Relaxed structures from a DFT study of one NH3 molecule in amorphous Si4O5N2

They can include metastable forms, forms that only their symmetry keeps from distorting, and reference structures, such as a clean host or a free molecule. Many lattices were held, and may come from another functional. Learned potentials proposed many of the starting structures, and made any amorphous part.

A cell of the film with one added NH3 (3 H, 21 N, 50 O and 40 Si atoms), relaxed in r2SCAN+rVV10:
114
Lattice="11.6342 0.0814 0.1284 0.0726 10.8882 0.2181 0.1301 0.2292 11.4062" pbc="T T T"
O 5.094 1.817 0.325
N 9.272 4.713 0.34
Si 1.385 6.486 0.312
N 11.407 3.063 0.44
O 6.713 4.98 0.541
N 0.564 7.963 0.569
Si 6.631 1.288 0.728
O 7.676 2.519 0.665
N 9.636 7.39 0.751
O 4.32 5.226 1.343
Si 9.131 8.881 1.412
Si 9.526 5.866 1.57
N 1.859 5.913 1.903
O 6.981 0.539 2.125
Si 10.939 3.338 2.117
Si 0.191 8.661 2.083
O 10.39 9.538 2.202
N 10.914 5.076 2.329
O 4.094 7.719 2.343
O 7.815 8.619 2.31
Si 3.476 6.156 2.351
O 1.28 9.854 2.413
O 8.305 6.005 2.63
O 9.461 2.965 2.774
O 0.366 2.36 2.855
Si 0.536 5.829 3.011
Si 7.798 7.372 3.345
O 3.136 0.432 3.415
O 5.444 2.113 3.409
N 11.566 7.487 3.453
Si 6.742 1.062 3.659
Si 1.836 10.453 3.802
O 3.86 6.048 3.946
O 6.302 7.223 3.872
Si 4.702 7.486 3.885
Si 4.41 1.103 4.192
O 8.087 1.603 4.396
Si 9.043 2.968 4.364
O 0.882 5.04 4.404
O 8.921 7.739 4.437
Si 0.309 2.027 4.472
N 0.533 0.321 4.653
Si 10.476 7.527 4.809
O 1.858 9.141 4.782
N 5.799 10.932 4.832
O 4.412 8.722 4.87
O 7.986 4.071 4.987
O 1.617 2.743 5.112
N 10.615 3.143 5.193
O 3.916 1.732 5.574
O 10.819 8.896 5.603
Si 11.436 4.687 5.718
O 10.577 6.112 5.697
Si 0.572 9.622 5.683
O 3.74 4.306 5.828
Si 5.282 9.691 5.847
Si 2.943 2.915 5.994
O 7.692 6.389 6.227
O 5.152 6.638 6.165
Si 7.628 4.777 6.415
O 6.512 8.848 6.511
Si 4.621 5.24 6.79
Si 6.503 7.272 6.843
O 0.492 4.336 7.087
O 4.31 10.261 7.06
O 0.995 9.127 7.154
O 8.908 4.441 7.329
N 6.12 4.469 7.314
O 2.555 2.769 7.546
O 3.656 5.798 7.967
Si 1.37 3.586 8.286
O 11.358 11.082 8.344
O 9.517 2.215 8.383
O 6.554 7.048 8.455
Si 0.649 9.702 8.613
Si 3.824 10.158 8.61
Si 9.129 3.729 8.739
H 10.137 6.815 8.667
Si 10.107 0.855 9.001
O 5.596 2.473 9.022
Si 6.092 4.015 9.014
O 0.665 2.476 9.218
N 4.548 8.753 9.249
N 2.17 10.104 9.186
O 8.919 10.751 9.166
H 9.125 7.974 9.27
O 10.431 4.376 9.449
O 2.063 4.531 9.421
Si 3.369 5.494 9.533
N 9.688 7.156 9.522
N 4.007 0.503 9.64
Si 6.05 8.054 9.629
N 7.716 4.053 9.67
O 11.424 8.834 9.73
H 9.032 6.439 9.842
O 7.333 8.98 9.843
N 4.933 4.889 10.041
Si 5.307 1.391 10.191
Si 7.954 10.353 10.389
O 10.67 1.06 10.523
N 2.871 6.794 10.62
N 6.76 0.586 10.676
Si 0.357 1.888 10.71
Si 2.696 10.756 10.694
N 0.185 6.03 10.842
Si 3.92 8.176 10.771
Si 11.03 7.703 10.911
Si 10.915 4.679 10.974
N 5.465 7.415 11.112
O 1.599 0.917 11.184
Si 7.942 4.198 11.383
Si 5.413 5.742 11.487
O 3.258 9.457 11.566
O 8.913 10.119 11.643

A cell of the film with one added NH3 (3 H, 21 N, 50 O and 40 Si atoms), relaxed in r2SCAN+rVV10:
114
Lattice="11.6342 0.0814 0.1284 0.0726 10.8882 0.2181 0.1301 0.2292 11.4062" pbc="T T T"
O 5.011 1.804 0.335
N 9.308 4.648 0.31
Si 1.469 6.432 0.339
N 11.463 3.094 0.427
O 6.772 4.999 0.474
O 7.602 2.504 0.646
N 9.66 7.359 0.637
N 0.678 7.964 0.632
Si 6.55 1.272 0.768
O 4.374 5.192 1.321
Si 9.121 8.844 1.317
Si 9.546 5.823 1.498
N 1.904 5.854 1.918
O 7.013 0.476 2.101
Si 10.952 3.356 2.095
Si 0.224 8.669 2.134
O 7.83 8.533 2.23
O 10.378 9.471 2.157
N 10.934 5.101 2.315
Si 3.533 6.094 2.35
O 4.101 7.671 2.358
O 8.289 5.94 2.509
O 1.246 9.899 2.469
O 9.471 3.004 2.751
O 0.36 2.371 2.852
Si 0.568 5.816 3.015
O 5.544 1.995 3.345
Si 7.799 7.274 3.258
O 3.117 0.467 3.441
N 11.618 7.486 3.462
Si 6.884 0.862 3.724
O 3.927 5.97 3.936
O 6.329 7.219 3.855
Si 4.716 7.437 3.901
Si 1.824 10.507 3.854
H 9.137 10.487 3.851
Si 4.457 1.122 4.161
Si 9.018 3.126 4.336
O 8.948 7.628 4.336
O 0.908 5.051 4.411
H 8.018 9.443 4.41
N 8.291 10.422 4.427
O 7.974 1.893 4.46
Si 0.284 2.073 4.476
N 0.476 0.357 4.679
Si 10.496 7.509 4.793
O 1.834 9.196 4.839
O 8.069 4.345 4.92
O 4.369 8.661 4.878
N 5.732 10.899 4.886
O 1.612 2.746 5.113
N 10.609 3.218 5.172
H 8.578 10.612 5.388
O 3.956 1.794 5.529
O 10.754 8.948 5.508
Si 11.46 4.709 5.735
O 10.625 6.147 5.715
Si 0.514 9.65 5.698
O 3.714 4.337 5.855
Si 5.168 9.678 5.871
Si 2.95 2.925 5.982
O 5.183 6.626 6.137
O 7.728 6.505 6.302
Si 7.668 4.884 6.405
O 6.424 8.884 6.568
Si 4.646 5.241 6.791
Si 6.477 7.307 6.888
O 0.528 4.337 7.086
O 4.146 10.215 7.06
O 0.857 9.078 7.165
N 6.157 4.477 7.294
O 8.943 4.481 7.291
O 2.567 2.746 7.536
O 3.695 5.83 7.97
O 9.654 2.286 8.301
Si 1.398 3.577 8.282
O 11.279 10.994 8.439
O 6.482 7.031 8.481
Si 3.739 10.121 8.631
Si 9.187 3.776 8.695
Si 0.551 9.598 8.653
Si 10.064 0.912 9.018
O 5.572 2.454 9.034
Si 6.127 3.981 8.99
O 0.702 2.461 9.22
N 2.082 9.978 9.249
O 8.786 10.945 9.165
N 4.547 8.773 9.287
O 10.488 4.435 9.405
O 2.096 4.531 9.411
Si 3.413 5.486 9.525
N 3.901 0.51 9.623
N 7.757 3.992 9.629
Si 6.061 8.073 9.645
O 11.274 8.658 9.715
O 7.345 8.998 9.789
N 4.973 4.881 10.023
Si 5.232 1.372 10.202
Si 7.894 10.38 10.374
O 10.615 1.137 10.541
N 2.917 6.778 10.637
N 6.652 0.53 10.725
Si 0.352 1.897 10.71
Si 2.641 10.714 10.72
Si 3.949 8.181 10.807
Si 10.948 4.69 10.934
N 0.223 6.049 10.867
N 5.493 7.426 11.134
Si 11.205 7.747 11.073
O 1.531 0.862 11.206
Si 7.96 4.159 11.341
Si 5.458 5.739 11.46
O 3.27 9.454 11.607
O 8.915 10.121 11.588

A cell of the film with one added NH3 (3 H, 21 N, 50 O and 40 Si atoms), relaxed in r2SCAN+rVV10:
114
Lattice="11.6342 0.0814 0.1284 0.0726 10.8882 0.2181 0.1301 0.2292 11.4062" pbc="T T T"
O 4.986 1.795 0.334
O 3.255 9.232 0.305
N 11.532 3.104 0.449
N 9.331 4.647 0.37
Si 1.491 6.461 0.358
O 6.815 5.071 0.466
N 0.689 7.989 0.648
Si 6.538 1.301 0.724
O 7.563 2.555 0.691
N 9.662 7.361 0.715
O 4.424 5.268 1.331
Si 9.138 8.879 1.357
Si 9.567 5.826 1.573
N 1.933 5.898 1.942
O 6.96 0.535 2.1
Si 11.022 3.345 2.122
O 10.423 9.515 2.139
Si 0.241 8.684 2.157
Si 3.564 6.176 2.344
O 4.165 7.741 2.326
O 7.846 8.598 2.272
N 10.975 5.086 2.353
O 1.307 9.871 2.543
O 8.357 5.991 2.63
O 9.539 2.964 2.762
O 0.432 2.357 2.886
Si 0.597 5.833 3.044
Si 7.84 7.365 3.324
O 5.491 2.149 3.401
N 11.62 7.497 3.485
O 3.168 0.465 3.561
Si 6.789 1.084 3.629
O 6.354 7.195 3.846
O 3.91 6.094 3.941
Si 4.768 7.517 3.87
Si 1.881 10.468 3.927
Si 4.488 1.163 4.25
O 8.157 1.593 4.343
Si 9.094 2.965 4.347
O 0.924 5.05 4.444
O 8.963 7.76 4.403
Si 0.353 2.049 4.506
N 0.564 0.339 4.759
Si 10.496 7.532 4.819
O 4.518 8.778 4.825
O 1.911 9.175 4.939
N 5.872 10.997 4.858
O 8.024 4.04 4.986
O 1.676 2.752 5.15
N 10.657 3.158 5.198
O 4.021 1.891 5.603
O 10.828 8.91 5.603
O 3.83 4.461 5.745
Si 11.444 4.706 5.738
O 10.587 6.119 5.685
Si 0.566 9.608 5.783
Si 5.434 9.692 5.832
Si 3.027 3.1 5.938
O 7.752 6.358 6.186
O 5.224 6.701 6.16
H 2.51 0.354 6.328
O 6.728 8.84 6.342
Si 7.671 4.759 6.412
Si 4.695 5.316 6.801
Si 6.613 7.304 6.794
O 0.492 4.36 7.104
O 4.568 10.151 7.114
N 2.474 0.464 7.336
O 8.961 4.448 7.317
N 6.159 4.469 7.318
O 0.92 9.068 7.265
O 2.691 3.074 7.524
H 1.503 0.578 7.636
H 2.908 1.363 7.563
O 3.7 5.828 7.973
O 9.74 2.284 8.312
Si 1.407 3.69 8.313
O 6.557 7.106 8.397
Si 3.651 10.16 8.545
O 11.355 10.959 8.521
Si 9.22 3.754 8.727
Si 0.547 9.498 8.783
O 5.534 2.462 9.045
Si 6.126 3.977 9.015
Si 10.123 0.912 9.051
O 0.839 2.457 9.213
N 4.487 8.788 9.25
O 8.838 10.973 9.195
O 10.517 4.411 9.459
O 2.066 4.633 9.46
Si 3.432 5.53 9.547
N 2.039 9.761 9.485
N 3.854 0.493 9.647
Si 6.035 8.127 9.551
N 7.775 3.967 9.651
O 11.163 8.594 9.747
O 7.301 9.081 9.706
N 4.993 4.907 10.036
Si 5.189 1.355 10.195
Si 7.899 10.4 10.363
O 10.68 1.181 10.561
N 6.66 0.568 10.701
Si 0.438 1.909 10.726
N 2.946 6.799 10.672
Si 3.968 8.217 10.795
Si 2.662 10.644 10.803
N 0.232 6.058 10.92
Si 10.971 4.696 10.99
N 5.529 7.47 11.066
Si 11.186 7.735 11.138
O 1.578 0.861 11.259
Si 7.975 4.192 11.361
Si 5.494 5.806 11.451
O 8.897 10.107 11.59

A cell of the film with one added NH3 (3 H, 21 N, 50 O and 40 Si atoms), relaxed in r2SCAN+rVV10:
114
Lattice="11.6342 0.0814 0.1284 0.0726 10.8882 0.2181 0.1301 0.2292 11.4062" pbc="T T T"
N 9.287 4.752 0.253
Si 1.439 6.397 0.312
N 11.392 3.094 0.423
O 6.722 4.917 0.465
O 7.914 2.479 0.574
N 9.659 7.431 0.605
N 0.693 7.925 0.646
O 5.333 2.195 0.713
Si 6.764 1.392 0.909
O 4.298 5.05 1.186
Si 9.139 8.925 1.294
Si 9.542 5.891 1.463
N 1.836 5.752 1.875
Si 10.876 3.348 2.087
O 4.067 7.505 2.082
Si 0.232 8.669 2.114
O 10.427 9.525 2.088
Si 3.473 5.939 2.224
O 7.851 8.641 2.226
O 7.123 0.672 2.316
N 10.869 5.091 2.307
O 8.31 6.035 2.488
O 1.293 9.868 2.454
O 0.306 2.375 2.833
O 9.414 2.956 2.801
Si 0.513 5.796 2.995
Si 7.827 7.375 3.241
O 3.096 0.486 3.441
N 11.587 7.481 3.439
O 5.453 2.172 3.593
Si 4.738 7.356 3.591
O 6.326 7.139 3.707
Si 6.733 1.097 3.833
O 3.948 5.908 3.79
Si 1.81 10.486 3.846
Si 4.368 1.126 4.234
Si 0.256 2.056 4.446
Si 9.022 2.982 4.398
O 0.857 5.037 4.399
O 8.923 7.715 4.361
O 4.412 8.665 4.424
O 8.079 1.617 4.588
N 0.477 0.354 4.656
Si 10.468 7.525 4.783
O 1.82 9.184 4.839
N 5.701 10.92 4.889
O 7.954 4.102 4.951
O 1.59 2.751 5.055
N 10.592 3.174 5.196
O 3.821 1.705 5.634
O 10.779 8.914 5.551
Si 5.119 9.5 5.605
Si 11.408 4.704 5.725
O 10.567 6.132 5.679
Si 0.502 9.664 5.692
O 3.71 4.297 5.788
Si 2.864 2.949 5.981
O 7.605 6.397 6.133
O 5.083 6.62 6.119
O 6.407 8.818 6.331
Si 7.591 4.799 6.379
O 3.881 9.603 6.681
Si 4.588 5.222 6.769
Si 6.437 7.275 6.771
H 4.309 1.04 7.109
O 0.484 4.324 7.073
O 0.858 9.238 7.195
N 6.086 4.416 7.296
O 8.906 4.582 7.27
O 2.509 2.776 7.536
O 3.591 5.777 7.921
N 4.424 0.567 8.015
O 9.574 2.336 8.134
H 5.428 0.52 8.199
Si 1.315 3.565 8.31
Si 3.639 9.88 8.273
O 6.514 7.121 8.381
Si 9.166 3.814 8.641
O 11.108 11.014 8.556
Si 0.556 9.748 8.69
H 3.997 1.134 8.808
O 8.411 0.284 8.996
Si 9.846 0.999 8.989
Si 6.103 3.972 9.017
N 2.157 10.195 9.143
O 0.65 2.42 9.227
N 4.482 8.785 9.236
O 5.616 2.462 9.339
O 10.483 4.405 9.381
O 2.03 4.521 9.423
Si 3.355 5.471 9.496
N 7.754 4.045 9.593
Si 6.017 8.094 9.579
O 11.38 8.719 9.737
O 7.194 9.138 9.793
N 4.94 4.917 9.948
N 3.603 1.133 10.45
O 10.298 1.378 10.498
Si 7.721 10.493 10.469
N 2.881 6.763 10.603
Si 5.12 1.626 10.702
Si 0.161 1.86 10.69
N 0.19 6.063 10.829
Si 3.895 8.182 10.772
Si 2.573 10.828 10.777
Si 10.922 4.705 10.915
N 6.501 0.552 11.02
O 1.063 0.566 11.114
N 5.461 7.406 11.051
Si 11.22 7.783 11.064
Si 7.994 4.178 11.3
Si 5.435 5.712 11.399
O 3.177 9.442 11.506
O 8.876 10.175 11.549

A cell of the film with one added NH3 (3 H, 21 N, 50 O and 40 Si atoms), relaxed in r2SCAN+rVV10:
114
Lattice="11.4349 -0.0912 0.0639 -0.0918 11.4043 0.1485 0.0654 0.1486 11.1513" pbc="T T T"
O 7.432 5.493 0.251
Si 4.63 2.624 0.411
Si 1.948 7.78 0.403
Si 1.457 10.545 0.545
O 6.196 3.118 0.558
O 0.425 7.295 0.585
Si 7.623 2.36 0.697
Si 5.536 -0.004 0.937
N 7.118 0.706 0.913
N 3.466 3.83 0.856
O 9.145 7.445 0.855
N 2.963 6.538 0.992
O 10.978 2.291 1.141
N 2.431 9.288 1.135
O 7.643 9.56 1.195
N 4.324 1.149 1.253
O 10.177 5.129 1.271
N 5.616 7.29 1.301
N 9.696 11.266 1.271
Si 10.516 6.73 1.367
O 0.971 0.14 1.499
Si 8.093 11 1.83
Si 11.027 0.829 1.881
Si 6.477 8.673 1.921
O 8.437 3.016 1.95
N 5.266 9.917 1.961
Si 4.174 6.827 2.189
Si 9.25 4.349 2.37
Si 3.623 9.585 2.435
Si 3.281 4.065 2.591
O 8.091 5.389 2.869
O 10.826 7.1 2.94
Si 3.83 1.147 2.985
O 1.693 4.346 2.959
N 4.283 5.406 3.132
O 3.756 8.103 3.121
O 4.074 2.837 3.229
O 7.341 8.087 3.189
O 2.209 1.505 3.319
O 3.235 10.868 3.276
O 11.011 1.002 3.477
O 10.368 3.99 3.492
O 7.733 11.151 3.452
O 5.344 0.84 3.682
Si 7.744 6.653 3.819
Si 0.447 4.223 4.014
Si 6.785 0.571 4.314
Si 0.943 1.444 4.259
Si 10.762 6.859 4.522
Si 5.142 5.282 4.616
O 7.582 1.986 4.664
O 6.41 6.308 4.69
O 0.7 2.91 4.931
N 9.091 6.657 4.889
O 5.806 3.859 5.01
N 0.333 5.606 5.026
O 1.167 0.367 5.406
O 11.379 8.08 5.398
Si 7.106 3.175 5.662
O 4.129 5.658 5.83
N 6.253 11.309 6.03
O 8.193 4.324 6.066
Si 8.707 5.834 6.318
Si 0.433 5.571 6.721
Si 0.405 8.368 6.888
O 1.406 9.611 6.95
Si 0.831 11.124 6.97
Si 5.85 1.046 7.147
O 6.692 2.425 7.05
O 10.228 5.755 7.151
O 8.346 10.016 7.293
Si 6.764 10.214 7.265
Si 4.423 5.636 7.422
O 10.689 11.057 7.404
N 1.101 6.93 7.503
N 8.214 6.93 7.494
O 4.337 1.515 7.568
O 0.933 4.306 7.554
O 6.123 8.754 7.589
O 5.931 6.029 7.775
O 1.689 0.458 7.989
O 4.068 4.147 7.952
N 10.476 8.48 7.959
O 3.623 6.853 8.107
Si 9.713 9.991 8.123
Si 6.762 7.355 8.23
Si 9.712 6.986 8.341
O 6.312 11.356 8.412
Si 3.831 2.691 8.61
Si 2.192 6.867 8.837
N 2.194 2.646 9.188
Si 1.257 4.063 9.155
Si 1.437 1.135 9.418
O 9.392 10.38 9.689
N 2.142 5.399 9.785
N 9.801 6.333 9.8
H 5.615 11.206 9.764
O 4.703 2.462 9.95
N 7.029 7.502 9.926
O 2.181 8.085 9.912
N 11.219 1.062 10.044
O 11.275 3.723 9.962
O 2.357 0.206 10.417
H 4.057 11.125 10.405
O 4.857 5.721 10.474
H 5.124 9.864 10.581
N 5.048 10.886 10.588
Si 10.531 2.515 10.727
O 8.887 2.559 10.683
Si 8.53 6.763 10.722
Si 10.384 10.999 10.814
O 0.206 10.061 10.939
Si 3.339 5.387 11.059
Si 6.146 6.521 11.062

A cell of the film with one added NH3 (3 H, 21 N, 50 O and 40 Si atoms), relaxed in r2SCAN+rVV10:
114
Lattice="11.4349 -0.0912 0.0639 -0.0918 11.4043 0.1485 0.0654 0.1486 11.1513" pbc="T T T"
O 7.429 5.511 0.268
Si 1.978 7.771 0.368
Si 1.476 10.529 0.39
Si 4.635 2.592 0.496
O 6.208 3.077 0.62
O 0.445 7.322 0.563
Si 7.656 2.352 0.751
O 9.16 7.473 0.83
N 3.476 3.831 0.899
N 2.966 6.524 1.002
N 2.442 9.297 1.043
N 7.195 0.732 1.136
O 11.013 2.285 1.055
N 9.737 11.237 1.165
O 10.202 5.173 1.254
Si 10.535 6.776 1.349
N 5.609 7.329 1.293
O 7.692 9.54 1.255
O 0.967 0.093 1.373
N 4.307 1.217 1.477
Si 5.685 0.287 1.85
Si 11.042 0.81 1.76
Si 6.456 8.717 1.917
Si 8.214 10.952 1.857
O 8.472 3.082 1.952
N 5.269 9.982 1.972
Si 4.184 6.845 2.191
Si 9.245 4.431 2.344
Si 3.603 9.618 2.328
Si 3.236 4.123 2.613
O 8.089 5.469 2.835
O 10.831 7.149 2.929
O 1.652 4.431 2.962
Si 3.426 1.207 3.083
O 1.825 1.574 3.114
N 4.314 5.409 3.142
O 3.722 8.147 3.068
O 7.244 8.107 3.24
O 3.129 10.882 3.192
O 10.783 0.985 3.35
O 3.838 2.857 3.386
O 5.854 0.716 3.453
O 10.335 4.08 3.489
O 8.069 11.025 3.547
Si 7.73 6.688 3.832
Si 0.407 4.289 4.004
Si 0.642 1.485 4.174
Si 7.148 0.474 4.407
Si 10.762 6.906 4.511
Si 5.211 5.181 4.604
O 6.446 6.239 4.736
O 7.833 1.919 4.797
N 3.707 0.934 4.932
O 0.549 2.93 4.9
O 5.937 3.74 4.915
N 9.095 6.682 4.884
N 0.339 5.658 5.023
H 4.482 0.285 5.104
O 0.939 0.359 5.274
H 2.871 0.516 5.344
H 3.897 1.812 5.417
O 11.377 8.123 5.396
Si 7.215 3.127 5.702
O 4.197 5.456 5.842
O 8.246 4.321 6.095
N 6.305 11.309 6.068
Si 8.725 5.848 6.312
Si 0.453 5.612 6.714
Si 0.399 8.401 6.89
O 1.338 9.702 6.93
Si 0.674 11.178 6.897
O 6.756 2.403 7.097
O 10.249 5.774 7.149
Si 5.926 1.019 7.279
O 8.276 9.916 7.298
Si 6.697 10.154 7.339
Si 4.468 5.549 7.436
O 10.553 11.069 7.36
O 0.984 4.343 7.525
N 8.22 6.93 7.491
N 1.124 6.972 7.489
O 4.399 1.517 7.628
O 6.058 8.678 7.561
O 1.572 0.644 7.793
O 5.966 5.968 7.788
O 4.125 4.096 8.039
O 3.636 6.782 8.044
N 10.471 8.481 7.959
Si 9.645 9.956 8.107
Si 6.758 7.323 8.229
Si 9.713 6.983 8.344
O 6.242 11.254 8.499
Si 3.857 2.651 8.701
Si 2.228 6.847 8.812
Si 1.268 4.067 9.134
N 2.197 2.651 9.195
Si 1.409 1.147 9.32
O 9.34 10.361 9.659
N 2.155 5.39 9.785
N 9.802 6.32 9.797
N 11.19 1.056 9.949
O 11.254 3.717 9.882
N 7.043 7.49 9.913
O 2.229 8.059 9.881
O 4.682 2.409 10.053
O 2.339 0.182 10.248
O 4.866 5.72 10.488
O 8.871 2.534 10.688
Si 10.518 2.506 10.658
Si 8.532 6.766 10.718
Si 10.389 10.979 10.723
O 0.215 10.039 10.794
Si 3.352 5.375 11.07
Si 6.147 6.548 11.064

A cell of the film with one added NH3 (3 H, 21 N, 50 O and 40 Si atoms), relaxed in r2SCAN+rVV10:
114
Lattice="11.4349 -0.0912 0.0639 -0.0918 11.4043 0.1485 0.0654 0.1486 11.1513" pbc="T T T"
O 7.422 5.513 0.269
Si 4.636 2.611 0.374
Si 1.962 7.766 0.426
Si 1.46 10.511 0.433
O 6.198 3.075 0.578
O 0.431 7.31 0.598
Si 7.644 2.348 0.72
N 3.482 3.807 0.912
O 9.145 7.447 0.879
N 2.948 6.513 1.049
N 7.153 0.726 1.06
O 10.99 2.253 1.102
N 2.424 9.293 1.129
O 10.189 5.129 1.239
O 7.658 9.532 1.215
N 9.71 11.217 1.182
N 4.274 1.174 1.269
N 5.597 7.305 1.326
O 0.934 0.04 1.437
Si 10.522 6.729 1.363
Si 5.654 0.276 1.768
Si 11.014 0.777 1.801
Si 8.157 10.952 1.811
O 8.445 3.052 1.947
Si 6.454 8.697 1.92
N 5.261 9.967 1.974
Si 4.171 6.827 2.225
Si 9.254 4.382 2.347
Si 3.613 9.617 2.391
Si 3.272 4.052 2.644
Si 3.402 1.205 2.79
O 8.114 5.431 2.857
O 10.844 7.049 2.949
O 1.694 4.349 3.013
O 1.845 1.547 3.085
O 3.738 8.14 3.118
N 4.309 5.371 3.159
O 7.297 8.1 3.218
O 3.21 10.956 3.253
O 5.687 0.778 3.367
O 10.826 0.939 3.402
O 3.875 2.713 3.363
O 10.364 4.009 3.469
O 7.893 11.078 3.481
Si 7.756 6.673 3.826
Si 0.423 4.199 4.031
Si 0.718 1.413 4.212
H 10.722 9.762 4.275
Si 6.965 0.519 4.355
Si 10.791 6.79 4.529
Si 5.19 5.245 4.638
O 7.69 1.952 4.729
O 6.45 6.272 4.718
H 9.554 10.817 4.664
O 0.58 2.854 4.924
N 9.107 6.666 4.904
O 5.852 3.797 4.967
H 9.351 9.241 4.996
N 10.04 9.992 4.995
N 0.318 5.536 5.069
O 1.088 0.333 5.311
O 0.092 8.033 5.321
Si 7.134 3.138 5.702
O 4.17 5.623 5.837
N 6.216 11.313 6.007
O 8.195 4.313 6.093
Si 8.698 5.832 6.33
Si 0.419 5.573 6.763
Si 0.398 8.368 6.881
O 1.353 9.646 6.938
Si 0.755 11.151 6.925
O 6.68 2.386 7.073
Si 5.788 1.024 7.181
O 10.212 5.759 7.169
O 8.26 10.068 7.309
Si 6.663 10.207 7.307
Si 4.415 5.627 7.438
O 4.283 1.565 7.515
N 8.188 6.924 7.498
O 6.085 8.707 7.549
O 10.659 11.147 7.503
O 0.931 4.307 7.581
N 1.071 6.938 7.559
O 5.918 6.001 7.819
O 1.669 0.552 7.868
N 10.426 8.501 7.877
O 4.019 4.156 7.956
O 3.598 6.84 8.098
Si 9.663 10.013 8.072
Si 6.738 7.348 8.241
Si 9.692 7.015 8.333
O 6.109 11.286 8.434
Si 3.798 2.695 8.601
Si 2.188 6.854 8.867
N 2.178 2.645 9.212
Si 1.246 4.058 9.183
Si 1.429 1.121 9.351
O 9.352 10.332 9.66
N 2.136 5.386 9.828
N 9.799 6.394 9.805
O 4.698 2.513 9.926
N 7.018 7.502 9.933
O 2.207 8.064 9.944
N 11.207 1.04 9.991
O 11.247 3.718 9.958
O 2.344 0.192 10.338
O 4.844 5.715 10.517
O 8.877 2.519 10.685
Si 10.523 2.48 10.693
Si 8.518 6.788 10.731
Si 10.386 10.958 10.729
O 0.213 10.02 10.826
Si 3.332 5.371 11.104
Si 6.132 6.542 11.077

A cell of the film with one added NH3 (3 H, 21 N, 50 O and 40 Si atoms), relaxed in r2SCAN+rVV10:
114
Lattice="11.4349 -0.0912 0.0639 -0.0918 11.4043 0.1485 0.0654 0.1486 11.1513" pbc="T T T"
O 7.438 5.532 0.258
Si 4.659 2.622 0.359
Si 1.996 7.795 0.419
Si 1.538 10.553 0.441
O 6.217 3.108 0.559
O 0.463 7.34 0.595
Si 7.664 2.378 0.69
N 3.501 3.819 0.896
O 9.177 7.46 0.851
N 7.168 0.75 0.981
N 2.975 6.534 1.042
O 11.011 2.277 1.117
N 2.482 9.319 1.127
O 10.23 5.152 1.246
O 7.692 9.55 1.165
N 9.762 11.237 1.182
N 4.308 1.192 1.275
N 5.622 7.331 1.3
O 0.99 0.099 1.422
Si 10.552 6.756 1.358
Si 8.183 10.988 1.734
Si 5.701 0.304 1.767
Si 11.049 0.798 1.814
O 8.472 3.065 1.926
Si 6.495 8.718 1.885
N 5.311 9.99 1.973
Si 4.207 6.845 2.212
Si 9.286 4.39 2.337
Si 3.669 9.634 2.395
Si 3.301 4.068 2.63
Si 3.445 1.22 2.802
O 8.131 5.43 2.832
O 10.861 7.098 2.943
O 1.722 4.36 3.01
O 1.89 1.546 3.134
N 4.343 5.384 3.14
O 3.783 8.155 3.115
O 7.348 8.098 3.173
O 3.262 10.97 3.261
O 5.755 0.797 3.366
O 10.853 0.928 3.416
O 3.91 2.736 3.356
O 7.933 11.149 3.369
O 10.389 4.026 3.471
Si 7.78 6.668 3.802
Si 0.45 4.23 4.028
Si 0.735 1.427 4.228
H 8.732 9.313 4.244
Si 7.051 0.495 4.346
Si 10.804 6.842 4.523
Si 5.224 5.241 4.618
O 7.75 1.938 4.742
O 6.473 6.284 4.696
H 9.794 10.436 4.769
O 0.599 2.879 4.926
O 5.898 3.797 4.938
N 9.127 6.64 4.882
N 0.359 5.594 5.051
N 9.087 9.771 5.076
O 1.044 0.311 5.314
O 0.03 8.132 5.338
H 9.541 9.061 5.635
Si 7.158 3.118 5.695
O 4.202 5.613 5.817
N 6.259 11.296 5.993
O 8.214 4.295 6.102
Si 8.713 5.817 6.31
Si 0.442 5.588 6.75
Si 0.411 8.375 6.909
Si 0.742 11.149 6.937
O 1.365 9.655 6.977
Si 5.759 1.008 7.14
O 6.665 2.368 7.055
O 10.233 5.757 7.151
Si 6.62 10.181 7.314
Si 4.44 5.63 7.419
O 10.598 11.058 7.376
O 4.259 1.59 7.467
N 8.203 6.92 7.469
O 6.045 8.665 7.489
O 0.955 4.324 7.569
N 1.094 6.948 7.551
O 8.173 10.027 7.611
O 5.943 5.983 7.812
O 1.611 0.581 7.875
N 10.426 8.492 7.893
O 4.032 4.171 7.951
O 3.62 6.849 8.069
Si 6.748 7.348 8.209
Si 9.651 9.99 8.151
Si 9.693 6.994 8.321
O 5.968 11.251 8.402
Si 3.82 2.706 8.584
Si 2.222 6.87 8.857
N 2.204 2.67 9.202
Si 1.273 4.08 9.173
Si 1.459 1.155 9.365
O 9.446 10.334 9.73
N 2.161 5.408 9.818
N 9.81 6.366 9.788
O 4.718 2.508 9.91
N 7.041 7.511 9.902
O 2.244 8.082 9.933
N 11.248 1.069 10.004
O 11.282 3.739 9.961
O 2.402 0.228 10.326
O 4.863 5.734 10.503
Si 10.555 2.508 10.702
O 8.911 2.552 10.668
Si 8.539 6.793 10.714
O 0.299 10.047 10.841
Si 10.473 10.983 10.765
Si 3.355 5.39 11.096
Si 6.153 6.562 11.053
